Relaxed structures from a DFT study of H on Se's site in free-standing monolayer GaSe

They can include metastable forms and reference structures, such as a clean host or a free molecule. Learned potentials proposed many of the starting structures, and made any amorphous part.

A slab (Ga72HSe71, charge +2, net moment 1 μB), relaxed in r2SCAN+rVV10:
144
Lattice="22.5035 0 0 -11.2517 19.4886 0 0 0 21" pbc="T T F"
Se 0 2.165 8.028
Se 3.774 2.146 8.123
Se 18.712 2.164 8.122
Se -1.894 5.451 8.121
Se -9.347 18.396 8.122
Se 7.507 2.165 8.174
Se 11.251 2.171 8.186
Se 14.991 2.171 8.177
Se 1.874 5.406 8.153
Se 5.619 5.41 8.189
Se 9.366 5.41 8.204
Se 13.115 5.416 8.192
Se 16.853 5.428 8.168
Se 3.749 8.646 8.205
Se -3.761 8.67 8.176
Se 0.005 8.662 8.168
Se 7.488 8.66 8.24
Se 11.245 8.665 8.244
Se 14.996 8.671 8.195
Se -5.629 11.909 8.182
Se -1.87 11.896 8.208
Se 1.893 11.897 8.202
Se 5.629 11.907 8.216
Se 9.37 11.921 8.247
Se 13.127 11.921 8.213
Se -3.743 15.143 8.207
Se 0.019 15.147 8.244
Se 3.771 15.15 8.199
Se -7.496 15.155 8.171
Se 7.514 15.169 8.207
Se 11.253 15.168 8.193
Se -5.601 18.391 8.157
Se -1.859 18.406 8.212
Se 1.891 18.408 8.21
Se 5.629 18.402 8.167
Se 9.383 18.412 8.152
Ga -1.862 3.241 9.131
Ga 0.029 0.02 9.226
Ga 1.873 3.213 9.225
Ga 7.5 0.005 9.336
Ga 15.025 0.011 9.344
Ga 18.753 0.003 9.302
Ga 5.625 3.237 9.326
Ga 16.857 3.266 9.317
Ga -0.002 6.495 9.302
Ga 14.983 6.506 9.348
Ga 18.728 6.507 9.317
Ga -1.873 9.721 9.344
Ga -9.363 16.249 9.326
Ga -5.628 16.238 9.336
Ga -1.874 16.238 9.346
Ga -7.477 19.476 9.298
Ga 11.268 0.016 9.351
Ga 9.373 3.241 9.355
Ga 13.12 3.252 9.352
Ga 3.739 6.475 9.351
Ga 7.489 6.479 9.365
Ga 11.242 6.48 9.364
Ga 1.875 9.73 9.358
Ga 5.603 9.745 9.38
Ga 9.363 9.748 9.373
Ga -5.63 9.752 9.352
Ga 13.135 9.757 9.363
Ga -7.489 13.003 9.355
Ga -3.755 12.972 9.351
Ga 0.016 12.96 9.356
Ga 3.757 12.99 9.372
Ga 7.486 13.013 9.379
Ga 11.26 13.014 9.364
Ga 1.911 16.242 9.356
Ga 5.636 16.25 9.358
Ga 9.388 16.264 9.351
Ga 20.313 3.431 11.546
Ga 18.778 0.02 11.73
Ga 0.136 0.105 11.656
Ga 1.855 3.081 11.656
Ga -0.005 6.465 11.73
Ga -7.46 19.465 11.732
Ga 7.502 0.004 11.769
Ga 11.273 0.016 11.786
Ga 15.039 0.012 11.777
Ga 5.611 3.234 11.76
Ga 9.366 3.24 11.788
Ga 13.119 3.254 11.786
Ga 16.834 3.283 11.755
Ga 3.706 6.417 11.787
Ga 7.478 6.474 11.8
Ga 11.237 6.479 11.799
Ga 14.975 6.511 11.782
Ga 18.701 6.518 11.755
Ga -1.867 9.709 11.777
Ga 1.871 9.713 11.79
Ga 5.594 9.729 11.815
Ga 9.36 9.75 11.814
Ga -5.632 9.752 11.786
Ga 13.133 9.761 11.799
Ga -7.492 13.01 11.788
Ga -3.753 12.968 11.786
Ga 0.018 12.955 11.795
Ga 3.759 12.989 11.804
Ga 7.495 13.029 11.815
Ga 11.259 13.025 11.801
Ga -5.627 16.237 11.769
Ga -1.872 16.237 11.788
Ga 1.917 16.243 11.795
Ga -9.367 16.263 11.76
Ga 5.649 16.262 11.79
Ga 9.422 16.322 11.787
H 0.527 1.86 12.085
Se 3.711 2.13 12.904
Se 7.478 2.157 12.941
Se 15.013 2.175 12.945
Se 18.782 2.194 12.905
Se 1.78 5.232 12.879
Se -1.885 5.375 12.905
Se 5.596 5.378 12.949
Se 16.86 5.424 12.939
Se -3.753 8.649 12.945
Se -0.002 8.603 12.937
Se 7.483 8.648 12.946
Se 11.249 8.662 12.928
Se -1.87 11.879 12.93
Se 9.378 11.931 12.939
Se 13.132 11.932 12.946
Se -3.749 15.146 12.92
Se 0.018 15.147 12.902
Se -7.504 15.183 12.944
Se 11.268 15.204 12.944
Se -5.613 18.398 12.929
Se -1.864 18.41 12.915
Se 1.905 18.417 12.928
Se 5.677 18.438 12.938
Se -9.365 18.46 12.904
Se 9.486 18.58 12.879
Se 11.25 2.17 12.956
Se 9.359 5.401 12.956
Se 13.12 5.413 12.955
Se 3.716 8.593 12.955
Se 15.001 8.668 12.952
Se -5.628 11.91 12.96
Se 1.886 11.881 12.957
Se 5.626 11.909 12.972
Se 3.781 15.163 12.959
Se 7.543 15.224 12.954

A slab (Ga72HSe71, charge +1), relaxed in r2SCAN+rVV10:
144
Lattice="22.5035 0 0 -11.2517 19.4886 0 0 0 21" pbc="T T F"
Se 0 2.165 8.034
Se 3.777 2.144 8.126
Se 18.71 2.161 8.123
Se -1.894 5.452 8.121
Se -9.346 18.394 8.13
Se 7.511 2.159 8.18
Se 11.25 2.164 8.189
Se 14.987 2.166 8.179
Se 1.876 5.406 8.16
Se 5.626 5.412 8.187
Se 9.368 5.416 8.196
Se 13.109 5.42 8.19
Se 16.851 5.429 8.169
Se 3.753 8.648 8.209
Se -3.759 8.674 8.179
Se 0.005 8.667 8.171
Se 7.496 8.662 8.21
Se 11.24 8.669 8.203
Se 14.988 8.674 8.19
Se -5.626 11.912 8.19
Se -1.866 11.904 8.189
Se 1.888 11.903 8.198
Se 5.634 11.905 8.218
Se 9.373 11.913 8.209
Se 13.121 11.916 8.197
Se -3.732 15.145 8.183
Se 0.016 15.148 8.192
Se -7.491 15.152 8.179
Se 3.763 15.15 8.198
Se 7.514 15.163 8.211
Se 11.253 15.159 8.188
Se -5.593 18.386 8.156
Se -1.855 18.396 8.182
Se 1.885 18.4 8.19
Se 5.624 18.399 8.171
Se 9.383 18.409 8.157
Ga -1.865 3.243 9.13
Ga 0.03 0.016 9.23
Ga 1.877 3.212 9.228
Ga 5.633 3.24 9.324
Ga 13.113 3.255 9.348
Ga 16.85 3.264 9.314
Ga -0.002 6.501 9.302
Ga 14.974 6.512 9.345
Ga 18.725 6.511 9.314
Ga -1.872 9.742 9.342
Ga 16.865 9.752 9.348
Ga -3.743 12.985 9.349
Ga -9.365 16.237 9.325
Ga -5.607 16.228 9.334
Ga -1.86 16.231 9.348
Ga -7.466 19.469 9.298
Ga -3.731 19.477 9.334
Ga 0.01 19.485 9.349
Ga 3.754 19.486 9.341
Ga 7.496 19.486 9.302
Ga 9.377 3.248 9.351
Ga 3.749 6.478 9.35
Ga 7.497 6.496 9.361
Ga 11.237 6.503 9.36
Ga 1.878 9.741 9.356
Ga 5.625 9.739 9.376
Ga 9.369 9.748 9.372
Ga 13.113 9.753 9.36
Ga -7.501 12.992 9.351
Ga 0.011 12.985 9.356
Ga 3.756 12.989 9.369
Ga 7.506 12.995 9.376
Ga 11.249 12.995 9.362
Ga 1.887 16.234 9.356
Ga 5.629 16.24 9.356
Ga 9.392 16.252 9.35
Ga 20.301 3.436 11.542
Ga 18.774 0.014 11.729
Ga 0.14 0.106 11.659
Ga 1.857 3.073 11.657
Ga -0.004 6.47 11.729
Ga -7.446 19.457 11.731
Ga 15.02 -0.001 11.773
Ga 5.621 3.237 11.757
Ga 9.371 3.247 11.783
Ga 13.112 3.257 11.781
Ga 16.825 3.282 11.752
Ga 3.715 6.42 11.784
Ga 7.487 6.491 11.794
Ga 11.232 6.503 11.792
Ga 14.966 6.517 11.777
Ga 18.697 6.524 11.752
Ga -1.866 9.73 11.774
Ga 1.874 9.724 11.787
Ga 5.614 9.723 11.809
Ga 9.365 9.751 11.804
Ga 13.111 9.758 11.792
Ga 16.862 9.752 11.781
Ga -7.504 12.998 11.784
Ga -3.74 12.981 11.781
Ga 0.013 12.981 11.788
Ga 3.758 12.988 11.8
Ga 7.514 13.012 11.809
Ga 11.248 13.007 11.795
Ga -9.369 16.249 11.758
Ga -5.604 16.226 11.766
Ga -1.858 16.23 11.78
Ga 1.892 16.235 11.788
Ga 5.642 16.252 11.787
Ga 9.425 16.311 11.784
Ga -3.727 19.476 11.766
Ga 0.015 19.485 11.781
H 0.535 1.855 12.095
Se 3.718 2.127 12.9
Se 7.485 2.152 12.929
Se 11.25 2.163 12.944
Se 15.007 2.17 12.936
Se 18.777 2.193 12.901
Se 1.782 5.231 12.87
Se -1.888 5.377 12.902
Se 5.603 5.381 12.945
Se 13.113 5.417 12.948
Se 16.855 5.426 12.931
Se -0.002 8.607 12.93
Se 3.721 8.597 12.946
Se -3.753 8.654 12.936
Se 14.992 8.671 12.948
Se -5.625 11.913 12.944
Se -1.866 11.887 12.942
Se -3.737 15.147 12.939
Se 0.015 15.149 12.946
Se -7.497 15.178 12.931
Se 7.543 15.216 12.945
Se 11.268 15.194 12.945
Se -5.603 18.392 12.926
Se -1.859 18.399 12.939
Se 1.899 18.409 12.941
Se 5.671 18.435 12.931
Se -9.36 18.452 12.897
Se 9.487 18.578 12.875
Se 9.362 5.407 12.952
Se 7.493 8.651 12.965
Se 11.244 8.666 12.957
Se 1.881 11.888 12.953
Se 5.631 11.907 12.962
Se 9.381 11.922 12.966
Se 13.125 11.926 12.952
Se 3.772 15.163 12.954

A slab (Ga72HSe71, net moment 1 μB), relaxed in r2SCAN+rVV10:
144
Lattice="22.5035 0 0 -11.2517 19.4886 0 0 0 21" pbc="T T F"
Se -0.03 2.116 8.023
Se 18.742 2.163 8.149
Se -1.87 5.46 8.14
Se -9.349 18.365 8.118
Se 9.377 18.375 8.134
Se 3.722 2.15 8.202
Se 7.478 2.167 8.223
Se 11.243 2.171 8.228
Se 15.005 2.173 8.211
Se 1.848 5.4 8.214
Se 5.602 5.403 8.221
Se 9.358 5.405 8.229
Se 13.116 5.408 8.215
Se 16.873 5.418 8.187
Se 3.739 8.643 8.228
Se 7.486 8.644 8.226
Se 11.239 8.646 8.215
Se -3.748 8.676 8.187
Se 0.006 8.684 8.191
Se 14.998 8.655 8.199
Se -5.617 11.906 8.186
Se -1.865 11.923 8.198
Se 1.886 11.92 8.208
Se 5.623 11.896 8.221
Se 9.367 11.888 8.206
Se 13.126 11.891 8.193
Se -7.483 15.136 8.172
Se 7.504 15.143 8.202
Se 11.251 15.129 8.174
Se -3.737 15.161 8.195
Se 0.013 15.169 8.206
Se 3.761 15.163 8.207
Se -5.611 18.399 8.178
Se -1.866 18.414 8.205
Se 1.885 18.416 8.208
Se 5.632 18.406 8.181
Ga -1.843 3.252 9.22
Ga 1.773 3.186 9.281
Ga 16.897 3.252 9.348
Ga -3.75 6.504 9.331
Ga 15.007 12.978 9.343
Ga -5.621 16.237 9.342
Ga 9.389 16.235 9.336
Ga 13.135 16.217 9.312
Ga -11.234 19.459 9.255
Ga -7.506 19.453 9.33
Ga 7.525 19.483 9.312
Ga 11.259 0 9.374
Ga 15.02 0.003 9.361
Ga 5.586 3.236 9.377
Ga 9.357 3.24 9.388
Ga 13.129 3.246 9.38
Ga -0.014 6.522 9.356
Ga 3.724 6.472 9.385
Ga 7.477 6.48 9.387
Ga 11.24 6.485 9.38
Ga 14.999 6.492 9.36
Ga -5.627 9.745 9.35
Ga 5.613 9.732 9.385
Ga 9.365 9.729 9.377
Ga 13.122 9.732 9.362
Ga -1.872 9.757 9.353
Ga 1.873 9.757 9.371
Ga -3.747 12.996 9.352
Ga 0.009 13.003 9.364
Ga 3.757 13.001 9.373
Ga 7.502 12.983 9.371
Ga 11.25 12.973 9.351
Ga -1.866 16.247 9.362
Ga 5.639 16.249 9.358
Ga 1.889 16.25 9.367
Ga -3.751 19.481 9.363
Ga 0.142 0.002 11.691
Ga 18.833 0.041 11.739
Ga 1.488 3.148 11.716
Ga -1.644 3.391 11.665
Ga 13.144 16.199 11.743
Ga 11.267 0.004 11.805
Ga 15.047 0.014 11.792
Ga 5.509 3.23 11.807
Ga 9.341 3.238 11.82
Ga 13.152 3.247 11.812
Ga 16.974 3.26 11.78
Ga 3.692 6.443 11.816
Ga -3.757 6.519 11.763
Ga -0.013 6.548 11.791
Ga 7.465 6.474 11.82
Ga 11.239 6.483 11.812
Ga 15.003 6.49 11.792
Ga -5.628 9.75 11.781
Ga 5.609 9.73 11.817
Ga 9.363 9.729 11.808
Ga 13.122 9.732 11.793
Ga -1.874 9.766 11.785
Ga 1.876 9.766 11.801
Ga -3.75 13.002 11.784
Ga 0.011 13.009 11.796
Ga 3.765 13.014 11.804
Ga 7.512 13.001 11.803
Ga 11.249 12.976 11.782
Ga 15.008 12.976 11.774
Ga -5.626 16.245 11.775
Ga -1.866 16.253 11.793
Ga 1.898 16.259 11.799
Ga 5.661 16.274 11.789
Ga 9.422 16.277 11.769
Ga -7.516 19.472 11.762
Ga -3.756 19.486 11.794
H 0.444 1.551 12.248
Se 18.967 2.224 12.844
Se 3.534 2.161 12.865
Se 15.074 2.18 12.944
Se 1.778 5.331 12.929
Se 16.898 5.42 12.94
Se -1.881 5.465 12.937
Se -3.75 8.677 12.938
Se 15.007 8.658 12.947
Se -5.621 11.91 12.944
Se -1.873 11.929 12.947
Se 13.13 11.903 12.942
Se -7.492 15.139 12.927
Se 11.267 15.148 12.925
Se -3.749 15.169 12.942
Se 7.541 15.191 12.938
Se -9.349 18.339 12.919
Se -5.637 18.41 12.94
Se 5.704 18.453 12.931
Se 9.481 18.487 12.885
Se 7.428 2.159 12.954
Se 11.252 2.169 12.963
Se 5.576 5.387 12.977
Se 9.355 5.404 12.975
Se 13.131 5.413 12.965
Se 3.72 8.634 12.962
Se 7.485 8.646 12.973
Se -0.002 8.698 12.961
Se 11.247 8.653 12.963
Se 1.887 11.932 12.961
Se 5.631 11.914 12.962
Se 9.379 11.902 12.959
Se 0.015 15.176 12.954
Se 3.784 15.188 12.955
Se -1.87 18.415 12.957
Se 1.91 18.426 12.956

A slab (Ga72HSe71, net moment 1 μB), relaxed in r2SCAN+rVV10:
144
Lattice="22.5035 0 0 -11.2517 19.4886 0 0 0 21" pbc="T T F"
Se -0.055 2.202 8.039
Se 3.756 2.15 8.144
Se 18.697 2.155 8.084
Se 16.855 5.426 8.149
Se -1.895 5.464 8.084
Se 7.499 2.161 8.172
Se 11.239 2.164 8.174
Se 14.976 2.167 8.163
Se 1.866 5.4 8.173
Se 5.616 5.414 8.189
Se 9.361 5.419 8.189
Se 13.105 5.422 8.173
Se 3.747 8.645 8.215
Se -3.766 8.681 8.165
Se 0.002 8.663 8.173
Se 7.49 8.666 8.209
Se 11.233 8.674 8.195
Se 14.984 8.677 8.174
Se -5.633 11.921 8.178
Se -1.869 11.906 8.183
Se 1.885 11.903 8.196
Se 5.63 11.908 8.224
Se 9.368 11.92 8.211
Se 13.114 11.923 8.192
Se -3.738 15.149 8.176
Se 0.013 15.149 8.188
Se -7.501 15.165 8.176
Se 3.76 15.151 8.196
Se 7.514 15.172 8.217
Se 11.245 15.17 8.193
Se -9.363 18.414 8.151
Se -5.605 18.393 8.158
Se -1.862 18.397 8.175
Se 1.88 18.399 8.182
Se 5.624 18.401 8.175
Se 9.383 18.426 8.18
Ga 0.013 0.083 9.244
Ga 1.821 3.199 9.242
Ga 20.554 3.289 9.248
Ga 11.259 -0.001 9.337
Ga 15.005 0.007 9.334
Ga 18.742 0.032 9.314
Ga 5.618 3.24 9.324
Ga 9.369 3.247 9.338
Ga 13.112 3.254 9.331
Ga 16.866 3.252 9.299
Ga -0.031 6.485 9.31
Ga 11.238 6.503 9.346
Ga 14.987 6.505 9.323
Ga 18.744 6.501 9.3
Ga -1.88 9.736 9.334
Ga 13.115 9.754 9.347
Ga 16.866 9.753 9.334
Ga -7.505 13.001 9.341
Ga -3.746 12.985 9.339
Ga 0.005 12.984 9.35
Ga -5.613 16.234 9.329
Ga -1.865 16.233 9.339
Ga 1.884 16.238 9.349
Ga -9.375 16.255 9.329
Ga -7.478 19.478 9.313
Ga -3.738 19.481 9.328
Ga 3.729 6.469 9.358
Ga 7.489 6.495 9.357
Ga 1.866 9.737 9.356
Ga 5.615 9.737 9.377
Ga 9.365 9.752 9.366
Ga 3.748 12.992 9.368
Ga 7.502 13.007 9.379
Ga 11.246 13.007 9.36
Ga 5.625 16.25 9.357
Ga 9.389 16.276 9.362
Ga 18.772 0.063 11.747
Ga 0.155 0.151 11.675
Ga 1.855 3.039 11.673
Ga -1.828 3.197 11.701
Ga 16.875 3.26 11.732
Ga -0.044 6.437 11.742
Ga 18.746 6.482 11.733
Ga -7.447 19.459 11.747
Ga 11.268 -0.001 11.769
Ga 15.02 0.013 11.766
Ga 5.631 3.235 11.756
Ga 9.374 3.245 11.769
Ga 13.118 3.253 11.762
Ga 3.694 6.404 11.791
Ga 7.483 6.491 11.789
Ga 11.238 6.502 11.777
Ga 14.986 6.505 11.754
Ga -1.877 9.717 11.766
Ga 1.86 9.717 11.786
Ga 5.605 9.72 11.81
Ga 16.87 9.746 11.765
Ga 9.364 9.753 11.798
Ga 13.116 9.755 11.779
Ga -7.501 12.999 11.773
Ga -3.742 12.976 11.77
Ga 0.007 12.977 11.782
Ga 3.749 12.99 11.799
Ga 7.51 13.023 11.811
Ga 11.247 13.015 11.792
Ga -5.604 16.225 11.76
Ga -1.86 16.23 11.771
Ga 1.889 16.238 11.781
Ga -9.367 16.253 11.761
Ga 5.637 16.263 11.787
Ga 9.426 16.338 11.795
Ga -3.727 19.477 11.759
H 0.728 1.767 12.19
Se 3.761 2.128 12.909
Se 7.5 2.152 12.922
Se 11.248 2.165 12.929
Se 14.998 2.18 12.912
Se 18.746 2.207 12.899
Se 1.776 5.217 12.874
Se -1.909 5.375 12.891
Se 5.606 5.382 12.941
Se 9.365 5.408 12.937
Se 13.118 5.419 12.924
Se 16.863 5.42 12.895
Se -3.764 8.65 12.912
Se -0.008 8.605 12.92
Se 3.714 8.594 12.943
Se 11.244 8.666 12.943
Se 14.993 8.667 12.926
Se -5.628 11.912 12.93
Se -1.87 11.885 12.93
Se 1.876 11.888 12.949
Se 13.125 11.925 12.939
Se -3.736 15.143 12.928
Se 0.012 15.148 12.936
Se -7.493 15.171 12.924
Se 3.765 15.164 12.95
Se 7.539 15.224 12.945
Se 11.267 15.195 12.945
Se -9.349 18.434 12.905
Se -5.592 18.386 12.924
Se -1.857 18.398 12.927
Se 1.895 18.41 12.929
Se 5.662 18.436 12.922
Se 9.491 18.593 12.877
Se 7.492 8.653 12.96
Se 5.626 11.909 12.956
Se 9.379 11.924 12.961

A slab (Ga72HSe71, net moment 1 μB), relaxed in HSE06:
144
Lattice="22.6561 0 0 -11.328 19.6207 0 0 0 21" pbc="T T F"
Se -0.027 2.122 8.025
Se 18.872 2.176 8.14
Se -1.881 5.495 8.126
Se -9.413 18.487 8.102
Se 9.439 18.497 8.12
Se 3.748 2.164 8.188
Se 7.527 2.183 8.212
Se 11.319 2.186 8.215
Se 15.109 2.188 8.199
Se 1.862 5.443 8.194
Se 5.639 5.439 8.211
Se 9.421 5.441 8.216
Se 13.206 5.444 8.202
Se 16.99 5.453 8.175
Se -3.772 8.732 8.174
Se 0.006 8.742 8.181
Se 3.765 8.704 8.214
Se 7.536 8.702 8.213
Se 11.315 8.704 8.201
Se 15.1 8.713 8.184
Se -5.655 11.985 8.17
Se -1.878 12.004 8.183
Se 1.898 12.001 8.195
Se 5.661 11.977 8.207
Se 9.43 11.968 8.192
Se 13.214 11.971 8.177
Se -7.534 15.237 8.157
Se 7.553 15.245 8.189
Se 11.327 15.231 8.161
Se -3.763 15.264 8.18
Se 0.013 15.272 8.193
Se 3.786 15.266 8.195
Se -5.653 18.525 8.168
Se -1.88 18.539 8.192
Se 1.897 18.541 8.196
Se 5.671 18.531 8.172
Ga -1.853 3.274 9.199
Ga 11.346 19.572 9.25
Ga 15.121 0.003 9.343
Ga 1.789 3.215 9.252
Ga 17.013 3.273 9.331
Ga -3.774 6.546 9.312
Ga 15.102 6.535 9.339
Ga -0.014 6.564 9.336
Ga -5.665 9.81 9.328
Ga -1.886 9.824 9.332
Ga 13.211 9.797 9.34
Ga -3.773 13.084 9.331
Ga 0.008 13.092 9.344
Ga 11.326 13.06 9.329
Ga 15.108 13.064 9.32
Ga -5.661 16.346 9.322
Ga 9.451 16.343 9.316
Ga 13.225 16.326 9.291
Ga -1.88 16.358 9.342
Ga 1.901 16.361 9.349
Ga 5.677 16.358 9.34
Ga -7.564 19.584 9.311
Ga -3.779 19.614 9.344
Ga 7.579 19.612 9.298
Ga 11.334 0 9.355
Ga 5.623 3.257 9.36
Ga 9.42 3.262 9.368
Ga 13.219 3.267 9.36
Ga 3.749 6.52 9.365
Ga 7.529 6.524 9.369
Ga 11.316 6.528 9.359
Ga 1.886 9.824 9.351
Ga 5.652 9.799 9.365
Ga 9.429 9.794 9.356
Ga 3.782 13.089 9.354
Ga 7.552 13.071 9.351
Ga 1.536 3.209 11.715
Ga -1.67 3.42 11.67
Ga 13.233 16.308 11.747
Ga -11.195 19.616 11.708
Ga 11.341 0.003 11.811
Ga 15.147 0.013 11.799
Ga 18.963 0.038 11.75
Ga 5.547 3.252 11.815
Ga 9.404 3.26 11.825
Ga 13.239 3.268 11.817
Ga 17.087 3.281 11.787
Ga 3.722 6.499 11.822
Ga 7.518 6.519 11.826
Ga 11.316 6.527 11.816
Ga 15.106 6.534 11.796
Ga -3.78 6.564 11.77
Ga -0.013 6.59 11.796
Ga -5.666 9.815 11.784
Ga -1.888 9.833 11.789
Ga 1.889 9.833 11.807
Ga 5.649 9.799 11.822
Ga 9.428 9.795 11.812
Ga 13.212 9.798 11.796
Ga -3.776 13.091 11.787
Ga 0.01 13.098 11.801
Ga 3.79 13.102 11.81
Ga 7.562 13.088 11.807
Ga 11.326 13.063 11.785
Ga 15.11 13.063 11.776
Ga -5.666 16.354 11.779
Ga -1.881 16.363 11.798
Ga 1.909 16.369 11.805
Ga 5.699 16.382 11.796
Ga 9.481 16.382 11.775
Ga -7.578 19.603 11.768
Ga -3.785 19.618 11.8
H 0.404 1.539 12.255
Se 19.091 2.237 12.848
Se 3.556 2.176 12.869
Se 15.173 2.194 12.943
Se 1.798 5.387 12.936
Se -1.892 5.504 12.943
Se 17.014 5.457 12.938
Se -3.776 8.737 12.935
Se 15.109 8.716 12.943
Se -5.66 11.99 12.94
Se -1.887 12.01 12.945
Se 13.22 11.982 12.938
Se -7.543 15.238 12.923
Se 11.343 15.248 12.921
Se -3.776 15.271 12.939
Se 7.59 15.289 12.938
Se -9.415 18.457 12.922
Se -5.68 18.536 12.935
Se 5.74 18.576 12.93
Se 9.537 18.597 12.891
Se 7.479 2.174 12.954
Se 11.328 2.183 12.961
Se 5.614 5.426 12.975
Se 9.42 5.441 12.973
Se 13.221 5.449 12.962
Se 3.748 8.7 12.962
Se 7.536 8.705 12.971
Se 11.324 8.711 12.96
Se -0.003 8.757 12.956
Se 1.898 12.014 12.96
Se 5.669 11.995 12.962
Se 9.443 11.982 12.956
Se 0.013 15.279 12.952
Se 3.807 15.29 12.954
Se -1.886 18.54 12.956
Se 1.921 18.55 12.955

A slab (Ga72HSe71, charge -1), relaxed in r2SCAN+rVV10:
144
Lattice="22.5035 0 0 -11.2517 19.4886 0 0 0 21" pbc="T T F"
Se 0.001 2.099 8.072
Se -1.845 5.432 8.121
Se 1.848 5.432 8.121
Se -3.738 8.667 8.142
Se 0.001 8.703 8.134
Se 3.741 8.667 8.143
Se -5.615 11.902 8.136
Se -1.875 11.944 8.142
Se 1.878 11.943 8.142
Se 5.617 11.902 8.137
Se 9.371 11.873 8.138
Se 13.135 11.873 8.138
Se -7.49 15.134 8.13
Se 7.493 15.134 8.131
Se 11.253 15.114 8.119
Se -9.378 18.365 8.114
Se 9.381 18.365 8.115
Se 3.705 2.163 8.156
Se 7.468 2.176 8.203
Se 11.253 2.175 8.204
Se 15.039 2.176 8.202
Se 18.801 2.163 8.156
Se 5.601 5.395 8.17
Se 9.368 5.395 8.185
Se 13.138 5.395 8.185
Se 16.905 5.395 8.17
Se 7.49 8.634 8.158
Se 11.253 8.628 8.162
Se 15.016 8.634 8.157
Se -3.753 15.18 8.155
Se 0.002 15.191 8.158
Se 3.756 15.181 8.155
Se -5.64 18.416 8.157
Se -1.88 18.43 8.171
Se 1.883 18.43 8.171
Se 5.643 18.417 8.158
Ga 7.478 0.001 9.335
Ga 11.253 0.003 9.342
Ga 15.028 0.001 9.335
Ga -1.8 3.245 9.333
Ga 1.804 3.245 9.333
Ga 5.549 3.23 9.347
Ga 16.957 3.23 9.347
Ga -3.707 6.489 9.3
Ga 0.001 6.529 9.306
Ga 3.709 6.489 9.3
Ga 7.474 6.47 9.329
Ga 11.253 6.469 9.336
Ga 15.032 6.47 9.328
Ga -5.612 9.737 9.302
Ga 5.615 9.737 9.302
Ga 9.37 9.714 9.309
Ga 13.136 9.714 9.309
Ga -1.871 9.772 9.296
Ga 1.874 9.772 9.296
Ga -3.755 13.011 9.302
Ga 0.001 13.02 9.305
Ga 3.758 13.011 9.302
Ga 7.499 12.974 9.292
Ga 11.253 12.959 9.287
Ga 15.007 12.974 9.292
Ga 9.381 16.214 9.279
Ga 13.125 16.214 9.278
Ga -5.643 16.252 9.307
Ga -1.88 16.263 9.32
Ga 1.883 16.263 9.32
Ga 5.646 16.252 9.308
Ga -7.545 19.483 9.309
Ga 7.548 19.483 9.309
Ga 11.253 19.451 9.312
Ga 9.354 3.236 9.357
Ga 13.152 3.236 9.357
Ga 3.648 0.024 11.742
Ga 18.859 0.024 11.742
Ga -1.296 3.356 11.747
Ga 1.297 3.355 11.747
Ga -3.701 6.506 11.73
Ga 3.703 6.506 11.731
Ga -5.612 9.744 11.732
Ga 5.615 9.744 11.732
Ga 9.368 9.709 11.74
Ga 13.138 9.709 11.739
Ga -1.879 9.797 11.727
Ga 1.882 9.797 11.728
Ga 11.253 12.946 11.718
Ga -3.762 13.024 11.734
Ga 0.001 13.032 11.737
Ga 3.765 13.024 11.734
Ga 7.497 12.968 11.723
Ga 15.009 12.968 11.722
Ga 9.378 16.184 11.707
Ga 13.129 16.183 11.707
Ga -5.658 16.268 11.74
Ga 5.661 16.268 11.741
Ga 7.457 0.011 11.765
Ga 11.253 0.008 11.773
Ga 15.05 0.011 11.765
Ga 5.411 3.226 11.78
Ga 9.324 3.235 11.789
Ga 13.183 3.235 11.789
Ga 17.096 3.226 11.78
Ga 7.462 6.462 11.76
Ga 11.253 6.465 11.767
Ga 15.045 6.462 11.76
Ga 0.002 6.604 11.75
Ga -1.885 16.271 11.751
Ga 1.888 16.271 11.752
Ga 11.254 19.407 11.756
H 0.003 1.277 12.523
Se 3.41 2.2 12.835
Se 19.096 2.2 12.836
Se 7.388 2.176 12.909
Se 11.253 2.172 12.926
Se 15.119 2.176 12.909
Se 5.562 5.408 12.91
Se 9.356 5.407 12.928
Se 13.15 5.407 12.928
Se 16.944 5.408 12.91
Se -1.837 5.5 12.911
Se 1.84 5.5 12.911
Se 7.481 8.643 12.898
Se 11.253 8.641 12.904
Se 15.025 8.643 12.897
Se -3.736 8.687 12.886
Se 3.739 8.687 12.886
Se 0.001 8.766 12.9
Se -5.62 11.907 12.891
Se 5.623 11.908 12.892
Se 9.372 11.878 12.884
Se 13.135 11.877 12.883
Se -1.882 11.96 12.892
Se 1.885 11.961 12.892
Se -7.501 15.118 12.884
Se 7.504 15.118 12.885
Se 11.253 15.098 12.87
Se -3.77 15.189 12.895
Se 0.001 15.192 12.902
Se 3.773 15.189 12.895
Se -9.38 18.293 12.892
Se 9.383 18.294 12.893
Se -5.687 18.435 12.897
Se -1.894 18.429 12.92
Se 1.897 18.429 12.921
Se 5.69 18.436 12.898
